Relaxed structures from a DFT study of HfNBr2 adsorbed on Hf/N-terminated HfN(100)

They can include metastable forms and reference structures, such as a clean host or a free molecule. Learned potentials proposed many of the starting structures, and made any amorphous part.

A slab (Br2Hf41N41), relaxed in rev-vdW-DF2 with the first 40 atoms held:
84
Lattice="10.1277 0 0 0 10.1277 0 0 0 22.5" pbc="T T F"
N 0.01 0 6
Hf 5.074 0 6
N 3.048 1.013 6
Hf 8.112 1.013 6
Hf 1.023 2.026 6
N 6.087 2.026 6
Hf 4.061 3.038 6
N 9.125 3.038 6
N 2.035 4.051 6
Hf 7.099 4.051 6
Hf 0.01 5.064 6
N 5.074 5.064 6
Hf 3.048 6.077 6
N 8.112 6.077 6
N 1.023 7.089 6
Hf 6.087 7.089 6
N 4.061 8.102 6
Hf 9.125 8.102 6
Hf 2.035 9.115 6
N 7.099 9.115 6
Hf 0.01 0 8.265
N 5.074 0 8.265
Hf 3.048 1.013 8.265
N 8.112 1.013 8.265
N 1.023 2.026 8.265
Hf 6.087 2.026 8.265
N 4.061 3.038 8.265
Hf 9.125 3.038 8.265
Hf 2.035 4.051 8.265
N 7.099 4.051 8.265
N 0.01 5.064 8.265
Hf 5.074 5.064 8.265
N 3.048 6.077 8.265
Hf 8.112 6.077 8.265
Hf 1.023 7.089 8.265
N 6.087 7.089 8.265
Hf 4.061 8.102 8.265
N 9.125 8.102 8.265
N 2.035 9.115 8.265
Hf 7.099 9.115 8.265
Hf 5.096 0.015 10.519
Hf 0.983 2.02 10.524
Hf 4.077 3.026 10.524
Hf 7.117 4.013 10.525
Hf 10.121 5.041 10.507
Hf 3.049 6.076 10.509
Hf 6.094 7.092 10.521
Hf 9.126 8.126 10.521
Hf 2.018 9.127 10.523
N 0.009 0.004 10.557
N 3.04 1.014 10.561
N 6.091 2.024 10.559
N 9.126 3.043 10.58
N 2.035 4.046 10.564
N 5.081 5.059 10.562
N 8.113 6.073 10.562
N 1.02 7.08 10.557
N 4.058 8.109 10.553
N 7.105 9.124 10.57
Hf 8.121 1.027 10.655
Hf 3.05 1.007 12.699
Hf 2.062 4.056 12.701
Hf 5.072 5.08 12.704
Hf 8.106 6.088 12.702
Hf 1.028 7.08 12.697
Hf 4.048 8.096 12.7
Hf 7.059 9.04 12.74
N 1.052 2.029 12.774
Hf 6.007 2.034 12.799
N 4.034 3.05 12.811
N 7.082 4.073 12.773
N 0.026 5.09 12.799
N 3.044 6.076 12.844
N 9.125 8.08 12.803
N 2.064 9.101 12.813
Hf 0.066 10.07 12.799
N 5.061 10.105 12.801
N 8.109 1.007 12.947
N 6.079 7.073 12.857
Hf 9.164 3.115 13.014
N 9.022 2.841 14.996
Hf 8.193 1.173 15.074
Br 5.717 1.899 15.634
Br 0.143 9.769 15.631

A slab (Br2Hf41N41, net moment 0.8 μB), relaxed in rev-vdW-DF2 with the first 40 atoms held:
84
Lattice="10.1277 0 0 0 10.1277 0 0 0 22.5" pbc="T T F"
N 0.01 0 6
Hf 5.074 0 6
N 3.048 1.013 6
Hf 8.112 1.013 6
Hf 1.023 2.026 6
N 6.087 2.026 6
Hf 4.061 3.038 6
N 9.125 3.038 6
N 2.035 4.051 6
Hf 7.099 4.051 6
Hf 0.01 5.064 6
N 5.074 5.064 6
Hf 3.048 6.077 6
N 8.112 6.077 6
N 1.023 7.089 6
Hf 6.087 7.089 6
N 4.061 8.102 6
Hf 9.125 8.102 6
Hf 2.035 9.115 6
N 7.099 9.115 6
Hf 0.01 0 8.265
N 5.074 0 8.265
Hf 3.048 1.013 8.265
N 8.112 1.013 8.265
N 1.023 2.026 8.265
Hf 6.087 2.026 8.265
N 4.061 3.038 8.265
Hf 9.125 3.038 8.265
Hf 2.035 4.051 8.265
N 7.099 4.051 8.265
N 0.01 5.064 8.265
Hf 5.074 5.064 8.265
N 3.048 6.077 8.265
Hf 8.112 6.077 8.265
Hf 1.023 7.089 8.265
N 6.087 7.089 8.265
Hf 4.061 8.102 8.265
N 9.125 8.102 8.265
N 2.035 9.115 8.265
Hf 7.099 9.115 8.265
Hf 8.113 1.011 10.505
Hf 1.04 2.045 10.508
Hf 4.036 3.076 10.528
Hf 7.081 4.066 10.52
Hf 0.05 5.061 10.517
Hf 6.053 7.079 10.524
Hf 9.135 8.088 10.523
Hf 2.043 9.087 10.52
Hf 5.058 10.111 10.527
N 0.015 0.004 10.564
N 3.048 1.015 10.565
N 6.078 2.023 10.562
N 9.122 3.04 10.56
N 2.035 4.053 10.59
N 5.071 5.064 10.553
Hf 3.05 6.066 10.639
N 8.115 6.075 10.566
N 1.028 7.081 10.574
N 4.054 8.094 10.567
N 7.097 9.11 10.556
Hf 10.126 0.004 12.702
Hf 3.053 0.994 12.706
Hf 6.088 2.008 12.7
Hf 9.095 3.03 12.696
Hf 8.107 6.078 12.705
Hf 7.111 9.116 12.703
N 5.089 0.035 12.815
N 8.113 1.009 12.841
N 1.003 1.993 12.805
N 4.064 3.013 12.778
N 7.13 4.033 12.797
Hf 5.153 5.04 12.802
N 10.096 5.053 12.751
Hf 0.956 7.13 12.796
N 6.096 7.104 12.794
Hf 4.094 8.187 12.812
N 2.014 9.13 12.783
N 3.077 6.074 12.917
N 9.11 8.103 12.851
Hf 1.973 3.972 13.069
N 1.992 4.376 15.006
Hf 2.972 5.998 15.034
Br 5.417 5.001 15.556
Br 3.99 8.539 15.598

A slab (Br2Hf41N41), relaxed in rev-vdW-DF2 with the first 40 atoms held:
84
Lattice="10.1277 0 0 0 10.1277 0 0 0 22.5" pbc="T T F"
N 0.01 0 6
Hf 5.074 0 6
N 3.048 1.013 6
Hf 8.112 1.013 6
Hf 1.023 2.026 6
N 6.087 2.026 6
Hf 4.061 3.038 6
N 9.125 3.038 6
N 2.035 4.051 6
Hf 7.099 4.051 6
Hf 0.01 5.064 6
N 5.074 5.064 6
Hf 3.048 6.077 6
N 8.112 6.077 6
N 1.023 7.089 6
Hf 6.087 7.089 6
N 4.061 8.102 6
Hf 9.125 8.102 6
Hf 2.035 9.115 6
N 7.099 9.115 6
Hf 0.01 0 8.265
N 5.074 0 8.265
Hf 3.048 1.013 8.265
N 8.112 1.013 8.265
N 1.023 2.026 8.265
Hf 6.087 2.026 8.265
N 4.061 3.038 8.265
Hf 9.125 3.038 8.265
Hf 2.035 4.051 8.265
N 7.099 4.051 8.265
N 0.01 5.064 8.265
Hf 5.074 5.064 8.265
N 3.048 6.077 8.265
Hf 8.112 6.077 8.265
Hf 1.023 7.089 8.265
N 6.087 7.089 8.265
Hf 4.061 8.102 8.265
N 9.125 8.102 8.265
N 2.035 9.115 8.265
Hf 7.099 9.115 8.265
Hf 5.066 0.035 10.491
Hf 8.098 1.034 10.519
Hf 1.052 2.029 10.537
Hf 7.064 4.034 10.534
Hf 0.018 5.056 10.532
N 5.064 5.065 10.548
Hf 3.049 6.056 10.53
Hf 6.077 7.067 10.513
Hf 9.139 8.111 10.513
Hf 2.046 9.14 10.527
N 7.097 9.114 10.55
N 0.008 0.013 10.571
N 3.058 1.022 10.623
N 6.079 2.024 10.622
N 9.117 3.044 10.572
Hf 4.053 3.057 10.618
N 2.032 4.054 10.554
N 8.117 6.077 10.551
N 1.028 7.096 10.551
N 4.063 8.108 10.553
Hf 0.021 0.011 12.714
Hf 9.088 3.05 12.716
Hf 8.132 6.096 12.695
Hf 1.009 7.114 12.697
Hf 4.059 8.106 12.688
Hf 7.116 9.097 12.683
N 5.122 10.004 12.652
N 8.101 1.015 12.848
N 1.01 2.011 12.795
N 4 3.209 12.787
N 7.104 4.041 12.796
Hf 1.918 4.08 12.787
Hf 5.153 5.144 12.781
N 10.089 5.091 12.822
N 3.032 6.119 12.801
N 6.104 7.133 12.801
N 9.131 8.12 12.844
Hf 3.146 0.99 12.926
Hf 6.022 1.939 12.933
N 2.052 9.132 12.854
N 4.6 1.476 14.631
Hf 3.99 3.252 14.935
Br 1.528 3.872 15.631
Br 5.577 5.234 15.622
